Relaxed point defects in SiLi2BeO4 (I-4)

Each is one defect in a periodic cell, named by the atoms that it adds and removes. Nearby atoms may have rearranged, and its site needn't be the most stable one. Unless it was free, the lattice is the bulk crystal's, which may come from another functional.

One Si vacancy (Be16Li32O64Si15), relaxed in PBEsol:
127
Lattice="0 -8.6477 -7.5364 -8.6477 0 -7.5364 0 8.6477 -7.5364" pbc="T T T"
O -7.513 -1.379 -19.727
Si -6.447 -2.184 -18.78
O -7.292 -3.254 -17.866
O -5.657 -1.089 -17.855
O -7.306 1.083 -17.925
Be -6.496 -4.326 -16.926
Li -4.294 -2.127 -16.907
Be -6.485 0.009 -16.942
O -7.587 -5.134 -15.963
O -5.397 -3.512 -16.009
O -7.585 -0.798 -16.016
O -3.257 -0.804 -15.955
O -5.415 0.821 -16.007
O -7.56 3.495 -16.032
Li -6.482 -2.128 -15.072
Li -6.478 2.16 -15.059
Si -8.608 4.296 -15.051
Si -4.333 0.028 -15.041
Li -6.406 6.392 -15.007
O -7.917 8.26 -14.711
O -0.426 -1.087 -14.231
Li -1.637 0.394 -14.19
O -5.128 -5.392 -14.15
O -7.842 -3.21 -14.122
O -3.51 -3.23 -14.141
O -5.164 -1.048 -14.112
O -7.842 1.078 -14.121
O -3.544 1.133 -14.128
O -5.135 3.269 -14.13
O -7.751 5.314 -14.086
Li -6.466 -4.277 -13.207
Be -4.327 -2.133 -13.192
Li -6.5 0.017 -13.165
Be -4.336 2.175 -13.178
Be -8.511 6.43 -13.166
Li -6.457 8.474 -13.219
Li -6.446 4.274 -13.117
Li -2.221 4.394 -13.126
Be -4.291 6.46 -13.146
Be -0.212 2.521 -12.95
O -5.48 -7.312 -12.331
O -7.557 -5.654 -12.283
O -3.253 -5.673 -12.281
O -1.066 -2.911 -12.317
O -3.253 -1.35 -12.281
O -1.064 1.412 -12.286
O -5.425 -2.95 -12.24
O -7.576 -1.325 -12.22
O -5.423 1.371 -12.215
O -7.566 2.953 -12.196
O -3.256 2.987 -12.217
O -5.374 5.653 -12.188
Si -2.157 -2.115 -11.365
Li -4.279 0.003 -11.402
Si -6.49 -6.498 -11.327
Si -2.188 -6.484 -11.309
Li -4.309 -4.306 -11.324
Li -0.013 -4.339 -11.295
Si -6.495 -2.14 -11.291
Li -0.023 -0.013 -11.333
Si -2.184 2.147 -11.307
Si -6.501 2.144 -11.247
Li -4.314 4.317 -11.212
Li -0.013 4.422 -11.18
Si -2.145 6.518 -11.245
O -3.05 -7.56 -10.432
O -5.687 -5.41 -10.406
O -1.38 -5.379 -10.405
O -2.942 -3.208 -10.413
O -1.346 -1.067 -10.386
O -2.968 1.071 -10.365
O -1.349 3.223 -10.371
O -7.297 -3.213 -10.339
O -5.683 -1.068 -10.345
O -7.294 1.071 -10.289
O -5.685 3.211 -10.292
O -2.943 5.418 -10.314
Be -2.166 -4.298 -9.469
Li -4.309 -2.157 -9.459
Li -4.317 -6.492 -9.424
Be -6.483 -4.32 -9.431
Li -0.013 -2.139 -9.438
Be -6.466 0.003 -9.381
Be -2.154 -0.009 -9.424
Li -4.291 2.132 -9.41
Li 0.001 2.145 -9.409
Be -2.141 4.317 -9.397
Be -2.147 -8.519 -9.322
Li -0.096 -6.608 -9.284
Li -0.06 6.559 -9.317
O -3.276 -5.074 -8.53
O -5.398 -3.51 -8.498
O -1.077 -3.495 -8.494
O -3.246 -0.812 -8.484
O -1.083 0.809 -8.472
O -3.234 3.508 -8.471
O -1.293 -7.641 -8.424
O -7.446 -0.985 -8.425
O -5.416 0.796 -8.405
O -1.045 5.115 -8.443
Li -6.352 2.285 -7.706
Li -2.233 -6.339 -7.631
Li -2.137 6.507 -7.575
Si -4.332 -4.309 -7.545
Si -0.008 -4.272 -7.532
Li -2.164 -2.157 -7.538
Si -4.302 -0.025 -7.509
Si -0.006 0.005 -7.524
Li -2.147 2.156 -7.5
Si -4.306 4.338 -7.54
O -0.845 -5.308 -6.551
O -3.512 -3.25 -6.59
O -5.085 -1.115 -6.566
O -0.819 -1.07 -6.584
O -3.502 1.064 -6.583
O -0.79 3.236 -6.577
Be -4.326 2.16 -5.67
Li -2.153 4.335 -5.654
Be -0.006 -2.133 -5.623
Li -2.153 -0.002 -5.607
Be 0.001 2.15 -5.62
O -1.078 -2.95 -4.666
O -3.228 -1.365 -4.678
O -1.092 1.352 -4.698
Li -4.329 -0.006 -3.777
Li -0.028 0.024 -3.686
O -1.357 -1.051 -2.772
